Relaxed point defects in Al3N2C8Si7 (P-4m2)

Each is one defect in a periodic cell, named by the atoms that it adds and removes. Nearby atoms may have rearranged, and its site needn't be the most stable one. Unless it was free, the lattice is the bulk crystal's, which may come from another functional.

Cu in place of one Al atom (Al23C64CuN16Si56, net moment 1.6 μB), relaxed in r2SCAN:
160
Lattice="6.159 6.159 0 -6.159 6.159 0 0 0 22.2283" pbc="T T T"
Al -3.073 3.078 0.009
Al 0.011 3.08 0.011
Al -6.148 6.16 0.011
Al -3.068 6.166 0.003
Al 0.007 6.162 0.005
Al 3.086 6.162 0.01
Al -3.068 9.234 0.003
Al 0.007 9.237 0.005
N -2.995 7.7 1.047
N -0.06 1.541 1.079
N -3.075 4.622 1.098
N 0.003 4.621 1.1
N 3.084 4.618 1.098
N 0.022 7.7 1.101
N 3.077 7.7 1.107
N 0.002 10.778 1.1
Al -1.539 1.541 2.211
Al -4.617 4.641 2.196
Al -1.538 4.622 2.196
Al 1.542 4.599 2.196
Al -1.532 7.7 2.185
Al 1.545 7.7 2.219
Al -1.538 10.778 2.196
Cu -4.592 7.699 2.267
C -1.55 3.087 3.513
C 1.524 3.063 3.532
C 1.538 6.137 3.497
C -4.635 6.177 3.532
C -1.536 6.163 3.509
C 4.609 6.153 3.513
C -1.536 9.236 3.509
C 1.538 9.263 3.497
Si 0.008 6.158 4.547
Si 3.065 6.156 4.547
Si 0.008 9.241 4.547
Si 3.065 9.243 4.547
Si -0.025 3.07 4.565
Si -3.065 6.177 4.558
Si 6.133 6.171 4.565
Si -3.065 9.222 4.558
C -0.01 1.541 5.687
C -3.089 4.624 5.673
C -0.002 4.621 5.677
C 3.07 4.616 5.672
C -3.079 7.7 5.685
C 0.001 7.7 5.672
C 3.072 7.7 5.672
C -0.002 10.778 5.676
Si 1.535 1.541 6.759
Si -4.624 4.623 6.755
Si -1.544 4.623 6.752
Si 1.535 4.617 6.755
Si 4.615 4.618 6.752
Si -1.533 7.7 6.755
Si 1.537 7.7 6.753
Si 4.605 7.7 6.756
C -1.546 3.082 7.847
C -1.541 6.16 7.848
C 1.538 6.159 7.848
C 4.613 6.158 7.847
C -1.541 9.239 7.848
C 1.537 9.24 7.848
C 1.537 3.08 7.851
C -4.622 6.16 7.851
Si -0.003 3.081 8.934
Si 3.077 3.08 8.935
Si -3.082 6.16 8.935
Si 0 6.159 8.935
Si 3.075 6.159 8.935
Si 6.156 6.159 8.934
Si -0.001 9.24 8.935
Si 3.075 9.24 8.935
C -0.003 1.541 10.023
C -3.081 4.621 10.025
C -0.002 4.62 10.024
C 3.078 4.62 10.025
C -3.08 7.7 10.024
C -0.001 7.7 10.024
C 3.078 7.7 10.024
C -0.002 10.779 10.024
Si -1.541 1.541 11.113
Si 1.539 1.541 11.112
Si -4.62 4.62 11.113
Si -1.54 4.62 11.113
Si 1.539 4.62 11.113
Si 4.619 4.62 11.113
Si -1.54 7.7 11.113
Si 1.539 7.7 11.113
C -1.539 3.08 12.201
C 1.54 3.08 12.2
C -4.619 6.16 12.2
C -1.539 6.16 12.201
C 1.54 6.16 12.2
C 4.62 6.16 12.201
C -1.539 9.239 12.201
C 1.54 9.24 12.2
Si 0.001 0.001 13.292
Si -3.079 3.081 13.292
Si 0.001 3.08 13.292
Si 3.08 3.08 13.291
Si -3.079 6.16 13.291
Si 0.001 6.16 13.292
Si 3.08 6.16 13.292
Si 0.001 9.239 13.292
C 0.002 1.541 14.376
C -3.077 4.62 14.376
C 0.002 4.62 14.376
C 3.082 4.62 14.376
C -3.077 7.7 14.376
C 0.002 7.7 14.376
C 3.082 7.7 14.376
C 0.002 10.779 14.376
Si -1.537 1.541 15.472
Si -4.617 4.62 15.472
Si -1.537 4.62 15.472
Si 1.542 4.62 15.472
Si -4.616 7.7 15.472
Si -1.537 7.7 15.472
Si 1.542 7.7 15.472
Si -1.537 10.779 15.472
C -1.536 3.08 16.55
C 1.544 3.08 16.55
C -4.615 6.16 16.55
C 1.544 6.16 16.549
C 4.623 6.16 16.55
C 1.544 9.239 16.549
C -1.536 6.16 16.55
C -1.536 9.239 16.55
Si -3.075 3.08 17.677
Si 0.005 3.08 17.677
Si -6.154 6.161 17.677
Si -3.075 6.16 17.678
Si 0.005 6.16 17.677
Si 3.084 6.16 17.677
Si -3.075 9.239 17.678
Si 0.005 9.24 17.677
C 0.005 1.541 18.723
C -3.075 4.619 18.721
C 0.008 4.619 18.72
C 3.084 4.621 18.721
C -3.075 7.7 18.723
C 0.008 7.7 18.721
C 3.085 7.7 18.722
C 0.008 10.78 18.72
Al -1.533 1.541 20.038
Al -4.613 4.62 20.036
Al -1.531 4.618 20.032
Al 1.546 4.62 20.036
Al -4.614 7.7 20.039
Al -1.532 7.7 20.036
Al 1.546 7.7 20.036
Al -1.531 10.782 20.032
N -1.535 3.081 21.134
N 1.546 3.082 21.134
N -4.613 6.158 21.134
N -1.524 6.153 21.123
N 1.548 6.16 21.134
N 4.624 6.16 21.134
N -1.525 9.246 21.124
N 1.548 9.239 21.134

Cu in place of one Si atom (Al24C64CuN16Si55, net moment 2 μB), relaxed in r2SCAN:
160
Lattice="6.159 6.159 0 -6.159 6.159 0 0 0 22.2283" pbc="T T T"
Al 0.002 0.002 0
Al 0.002 3.079 0
Al 3.081 3.08 0.001
Al -3.078 6.161 0.001
N 0.002 1.541 1.097
N -3.077 4.617 1.093
N 0.001 4.623 1.093
N 3.082 4.623 1.093
N -3.078 7.7 1.097
N 0.001 7.7 1.094
N 3.082 7.7 1.094
N 0.001 10.776 1.092
Al -1.538 1.541 2.199
Al 1.541 1.541 2.205
Al -1.538 4.62 2.191
Al 1.541 4.628 2.194
Al 4.621 4.62 2.191
Al -1.538 7.7 2.199
Al 1.541 7.7 2.194
Al 1.541 10.771 2.194
C -1.54 3.083 3.498
C 1.542 3.094 3.486
C -4.617 6.146 3.486
C -1.536 6.157 3.497
C 1.542 6.167 3.501
C 4.619 6.158 3.498
C -1.536 9.243 3.497
C 1.541 9.232 3.501
Si -3.076 3.077 4.547
Si 0.013 3.11 4.53
Si 3.071 3.11 4.53
Si -3.088 6.131 4.53
Si 0 6.163 4.546
Si 3.083 6.163 4.547
Si 0 9.236 4.546
Si 0.013 12.29 4.53
C -0.084 1.541 5.599
C -2.992 7.7 5.597
C -3.076 4.614 5.673
C 0 4.627 5.673
C 3.083 4.627 5.673
C 0.008 7.7 5.672
C 3.075 7.7 5.672
C 0 10.773 5.673
Si -1.538 4.62 6.75
Si 1.541 4.631 6.738
Si 4.621 4.62 6.75
Si 1.541 10.768 6.738
Cu -4.617 7.7 6.751
Si -1.529 7.7 6.768
Si 1.541 7.7 6.757
Si 4.612 7.7 6.768
C -1.541 3.083 7.852
C 1.541 3.17 7.908
C -4.618 6.071 7.907
C -1.535 6.158 7.851
C 1.541 6.167 7.856
C 4.618 6.158 7.852
C -1.535 9.242 7.851
C 1.541 9.232 7.856
Si -3.08 3.081 8.94
Si -0.012 3.076 8.944
Si -3.065 6.165 8.943
Si 0.003 6.159 8.94
Si 3.079 6.159 8.94
Si 6.147 6.164 8.943
Si -3.065 9.235 8.943
Si 0.003 9.24 8.94
C -0.001 1.541 10.031
C -3.076 4.616 10.035
C -0.001 4.625 10.035
C 3.083 4.624 10.035
C -3.076 7.7 10.031
C 0.001 7.7 10.029
C 3.081 7.7 10.029
C -0.001 10.775 10.035
Si -1.54 1.541 11.122
Si 1.541 1.541 11.119
Si -4.618 4.621 11.121
Si -1.538 4.62 11.127
Si 1.541 4.619 11.121
Si 4.621 4.62 11.127
Si -1.536 7.7 11.122
Si 1.541 7.7 11.119
C -1.539 3.079 12.208
C 1.541 3.08 12.205
C -4.618 6.161 12.205
C -1.538 6.161 12.208
C 1.541 6.16 12.206
C 4.62 6.161 12.208
C -1.538 9.238 12.208
C 1.541 9.239 12.206
Si -3.079 3.08 13.3
Si 0.002 3.08 13.299
Si 3.08 3.08 13.299
Si -6.157 6.16 13.299
Si -3.079 6.16 13.299
Si 0.002 6.16 13.3
Si 3.08 6.16 13.3
Si 0.002 9.239 13.3
C 0.002 1.541 14.381
C -3.078 4.62 14.381
C 0.002 4.62 14.381
C 3.081 4.62 14.381
C -3.078 7.7 14.381
C 0.002 7.7 14.381
C 3.081 7.7 14.381
C 0.002 10.779 14.381
Si -1.538 1.541 15.478
Si 1.541 1.541 15.479
Si -4.618 4.62 15.478
Si -1.538 4.62 15.478
Si 1.541 4.62 15.478
Si 4.621 4.62 15.478
Si -1.538 7.7 15.478
Si 1.541 7.7 15.479
C -1.538 3.08 16.554
C 1.541 3.081 16.554
C -4.618 6.16 16.554
C -1.538 6.16 16.554
C 1.541 6.16 16.555
C 4.621 6.16 16.554
C -1.538 9.24 16.554
C 1.541 9.239 16.555
Si 0.002 0.001 17.681
Si -3.078 3.08 17.681
Si 0.002 3.081 17.681
Si 3.081 3.081 17.681
Si -3.078 6.16 17.681
Si 0.001 6.16 17.681
Si 3.081 6.16 17.681
Si 0.001 9.239 17.681
C 0.002 1.541 18.725
C -3.078 4.62 18.726
C 0.001 4.62 18.726
C 3.081 4.62 18.726
C -3.079 7.7 18.725
C 0.001 7.7 18.725
C 3.082 7.7 18.725
C 0.001 10.779 18.726
Al -1.537 1.541 20.029
Al 1.541 1.541 20.031
Al -4.618 4.62 20.03
Al -1.538 4.62 20.03
Al 1.541 4.62 20.03
Al 4.621 4.62 20.03
Al -1.539 7.7 20.029
Al 1.541 7.7 20.028
N -1.537 3.08 21.133
N 1.541 3.08 21.134
N -4.618 6.16 21.134
N -1.539 6.16 21.133
N 1.541 6.161 21.132
N 4.622 6.16 21.133
N -1.539 9.239 21.133
N 1.541 9.239 21.132
Al -3.077 3.079 22.225
Al 0.001 6.161 22.225
Al 3.082 6.162 22.225
Al 0.001 9.238 22.225

Cu in place of one C atom (Al24C63CuN16Si56, net moment 0.7 μB), relaxed in r2SCAN:
160
Lattice="6.159 6.159 0 -6.159 6.159 0 0 0 22.2283" pbc="T T T"
Al 0.001 3.089 0.026
Al -3.044 6.137 0.044
Al -3.044 9.262 0.044
Al 0.001 12.311 0.026
N 0.003 1.541 1.103
N -3.065 4.598 1.108
N 0.003 4.631 1.101
N 3.094 4.642 1.108
N -3.071 7.7 1.106
N 0.007 7.7 1.093
N 3.089 7.7 1.091
N 0.003 10.769 1.101
Al -1.539 1.541 2.209
Al -1.529 4.616 2.217
Al 1.544 4.631 2.208
Al -4.615 7.7 2.215
Al -1.526 7.7 2.211
Al 1.545 7.7 2.197
Al -1.529 10.783 2.217
Al 1.544 10.768 2.208
C -1.538 3.076 3.511
C 1.54 3.087 3.504
C -4.619 6.153 3.504
C -1.539 6.16 3.509
C 1.54 6.168 3.509
C 4.621 6.164 3.511
C -1.539 9.24 3.509
C 1.54 9.231 3.509
Si -3.079 3.078 4.555
Si 0.002 3.081 4.553
Si 3.078 3.082 4.551
Si -6.157 6.159 4.553
Si -3.081 6.158 4.551
Si -0.001 6.162 4.555
Si 3.08 6.162 4.555
Si -0.001 9.238 4.555
C -0.001 1.541 5.68
C -3.083 4.62 5.68
C -0.002 4.621 5.68
C 3.076 4.621 5.68
C -3.084 7.7 5.678
C -0.004 7.7 5.682
C 3.077 7.7 5.683
C -0.002 10.779 5.68
Si 1.536 1.541 6.757
Si -1.544 4.62 6.756
Si 1.536 4.62 6.757
Si 4.615 4.62 6.756
Si -1.545 7.7 6.756
Si 1.536 7.7 6.758
Si 4.617 7.7 6.757
Si 1.536 10.779 6.757
C -1.546 3.081 7.854
C 1.533 3.08 7.854
C -4.626 6.16 7.854
C -1.547 6.16 7.854
C 1.533 6.16 7.855
C 4.613 6.16 7.854
C -1.547 9.239 7.854
C 1.533 9.239 7.855
Si -0.008 3.081 8.936
Si 3.072 3.081 8.936
Si -3.087 6.16 8.936
Si -0.008 6.16 8.936
Si 3.072 6.16 8.936
Si 6.151 6.16 8.936
Si -0.008 9.239 8.936
Si 3.072 9.239 8.936
C -0.012 1.541 10.029
C -3.09 4.62 10.029
C -0.011 4.62 10.029
C 3.069 4.62 10.029
C -3.09 7.7 10.029
C -0.01 7.7 10.029
C 3.07 7.7 10.029
C -0.011 10.779 10.029
Si 1.526 1.541 11.111
Si -1.551 4.621 11.113
Si 1.528 4.621 11.113
Si 4.608 4.619 11.113
Si -1.551 7.7 11.113
Si 1.529 7.7 11.113
Si 4.607 7.7 11.115
Si 1.528 10.778 11.113
C -1.555 3.083 12.207
C 1.524 3.08 12.203
C -4.635 6.16 12.203
C -1.553 6.16 12.205
C 1.526 6.16 12.204
C 4.604 6.158 12.207
C -1.553 9.24 12.205
C 1.526 9.239 12.204
Si -0.016 3.086 13.289
Si 3.063 3.079 13.284
Si -3.096 6.162 13.284
Si -0.013 6.165 13.293
Si 3.062 6.162 13.293
Si 6.143 6.155 13.289
Si -0.013 9.234 13.293
Si 3.062 9.238 13.293
C -0.019 1.541 14.376
C -3.106 4.628 14.379
C -0.017 4.624 14.384
C 3.053 4.612 14.379
C -3.089 7.7 14.375
C -0.013 7.7 14.384
C 3.064 7.7 14.383
C -0.017 10.776 14.384
Si 1.526 1.541 15.427
Si -1.569 4.647 15.458
Si 1.52 4.648 15.479
Si 4.59 4.594 15.458
Si -1.551 7.7 15.48
Si 1.526 7.7 15.486
Si 4.601 7.7 15.467
Si 1.52 10.751 15.479
C -1.592 3.096 16.532
C 4.567 6.144 16.532
C 1.533 3.074 16.565
C -4.626 6.166 16.565
C -1.545 6.165 16.562
C 1.525 6.165 16.574
C -1.545 9.234 16.562
C 1.525 9.234 16.574
Si -0.095 3.308 17.566
Si -0.095 12.091 17.566
Si 3.116 3.115 17.704
Si -3.043 6.125 17.704
Si -0.009 6.208 17.704
Si 3.059 6.17 17.707
Si -0.009 9.191 17.704
Si 3.059 9.229 17.707
Cu 1.07 1.541 18.1
C -3.085 4.612 18.746
C 3.074 4.628 18.746
C 3.142 7.7 18.743
C -0.019 4.656 18.761
C -3.138 7.7 18.752
C -0.013 7.7 18.771
C -0.019 10.743 18.761
Al -1.555 4.63 20.021
Al 1.543 4.628 20.015
Al 4.604 4.61 20.021
Al -1.531 7.7 19.997
Al 1.553 7.7 19.968
Al 4.561 7.7 20.038
Al 1.543 10.771 20.015
Al -4.423 7.7 20.266
N -1.509 3.073 21.117
N -1.544 6.161 21.136
N 1.551 6.163 21.122
N 4.65 6.167 21.117
N -1.544 9.238 21.136
N 1.551 9.236 21.122
N 1.556 3.113 21.186
N -4.603 6.127 21.186
Al 0.011 6.167 22.216
Al 3.082 6.167 22.22
Al 0.011 9.233 22.216
Al 3.082 9.232 22.22

Cu in place of one N atom (Al24C64CuN15Si56, net moment 1.3 μB), relaxed in r2SCAN:
160
Lattice="6.159 6.159 0 -6.159 6.159 0 0 0 22.2283" pbc="T T T"
N -3.087 4.615 1.087
N 0.001 4.648 1.099
N 3.09 4.615 1.087
N -3.008 7.678 1.078
N 0.002 7.708 1.066
N 3.011 7.678 1.078
N 0.002 10.791 1.098
Cu 0.002 2.657 2.061
Al -1.589 4.683 2.227
Al 1.592 4.683 2.227
Al -1.48 7.699 2.206
Al 1.483 7.699 2.206
Al -1.537 10.748 2.217
Al 1.54 10.748 2.217
Al -4.306 7.584 2.379
Al 4.309 7.584 2.379
C -1.519 3.09 3.471
C 1.522 3.09 3.471
C -4.599 6.069 3.522
C 4.602 6.069 3.522
C -1.538 6.188 3.501
C 1.541 6.188 3.501
C -1.537 9.212 3.498
C 1.54 9.211 3.498
Si -3.079 9.218 4.542
Si 3.082 9.218 4.542
Si 0.002 12.284 4.542
Si 0.002 3.076 4.597
Si -3.064 6.126 4.57
Si 3.067 6.126 4.57
Si 0.002 6.166 4.551
Si 0.002 9.219 4.557
C 0.002 1.519 5.661
C -3.064 4.589 5.673
C 0.002 4.619 5.673
C 3.067 4.589 5.673
C -3.084 7.683 5.667
C 0.002 7.689 5.681
C 3.087 7.683 5.667
C 0.002 10.759 5.673
Si -1.534 4.605 6.76
Si 1.538 4.605 6.76
Si -4.619 7.681 6.751
Si -1.541 7.688 6.753
Si 1.544 7.688 6.753
Si 4.622 7.681 6.751
Si -1.54 10.757 6.75
Si 1.543 10.757 6.75
C -1.534 3.063 7.847
C 1.537 3.063 7.847
C -4.617 6.142 7.842
C -1.54 6.147 7.846
C 1.543 6.147 7.846
C 4.62 6.142 7.842
C -1.541 9.224 7.848
C 1.544 9.224 7.848
Si 0.002 3.065 8.935
Si -3.079 6.147 8.932
Si 0.002 6.149 8.932
Si 3.082 6.147 8.932
Si -3.08 9.226 8.933
Si 0.002 9.226 8.932
Si 3.083 9.226 8.933
Si 0.002 12.304 8.929
C 0.002 1.526 10.021
C -3.077 4.609 10.021
C 0.002 4.609 10.021
C 3.081 4.609 10.021
C -3.079 7.688 10.021
C 0.002 7.688 10.021
C 3.082 7.688 10.021
C 0.002 10.767 10.021
Si -1.538 4.611 11.109
Si 1.541 4.611 11.109
Si -4.618 7.689 11.11
Si -1.539 7.69 11.109
Si 1.542 7.69 11.109
Si 4.621 7.689 11.11
Si -1.538 10.77 11.109
Si 1.541 10.77 11.109
C -1.538 3.072 12.196
C 1.541 3.072 12.196
C -4.618 6.151 12.197
C -1.538 6.152 12.197
C 1.541 6.152 12.197
C 4.621 6.151 12.197
C -1.538 9.231 12.196
C 1.541 9.231 12.196
Si 0.002 3.075 13.286
Si -3.078 6.154 13.287
Si 0.002 6.154 13.287
Si 3.081 6.154 13.287
Si -3.078 9.234 13.286
Si 0.002 9.233 13.286
Si 3.081 9.234 13.286
Si 0.002 12.314 13.287
C 0.002 1.538 14.371
C -3.078 4.615 14.371
C 0.002 4.615 14.371
C 3.081 4.615 14.371
C -3.078 7.695 14.371
C 0.002 7.694 14.37
C 3.081 7.695 14.371
C 0.002 10.775 14.37
Si -1.538 1.54 15.466
Si -4.619 4.618 15.465
Si -1.538 4.617 15.467
Si 1.542 4.617 15.467
Si -4.618 7.699 15.466
Si -1.537 7.697 15.466
Si 1.54 7.697 15.466
Si -1.537 10.777 15.465
C -1.54 3.079 16.547
C 1.543 3.079 16.547
C -4.62 6.16 16.543
C -1.539 6.158 16.544
C 1.542 6.158 16.544
C 4.623 6.16 16.543
C -1.536 9.238 16.544
C 1.539 9.238 16.544
Si 0.002 0.004 17.67
Si 0.002 3.081 17.671
Si -3.08 6.163 17.665
Si 0.002 6.159 17.67
Si 3.084 6.163 17.665
Si -3.072 9.241 17.67
Si 0.002 9.241 17.671
Si 3.075 9.241 17.67
C 0.002 1.541 18.72
C -3.098 4.626 18.713
C 0.002 4.621 18.716
C 3.101 4.626 18.713
C -3.071 7.7 18.716
C 0.002 7.702 18.717
C 3.075 7.7 18.716
C 0.002 10.784 18.721
Al -1.543 1.543 19.989
Al -4.621 4.622 20.009
Al -1.553 4.639 19.971
Al 1.556 4.639 19.971
Al -4.613 7.702 19.989
Al -1.537 7.707 20.005
Al 1.541 7.707 20.005
Al -1.535 10.781 20.009
N -1.562 3.09 21.094
N 1.565 3.09 21.094
N -4.622 6.183 21.144
N -1.538 6.157 21.112
N 1.541 6.157 21.112
N 4.626 6.183 21.144
N -1.54 9.247 21.126
N 1.543 9.247 21.126
Al 0.002 3.198 22.065
Al -3.064 6.146 22.211
Al 3.067 6.146 22.211
Al 0.002 6.182 22.193
Al -3.076 9.235 22.225
Al 0.002 9.249 22.205
Al 3.08 9.235 22.225
Al 0.002 12.281 22.202
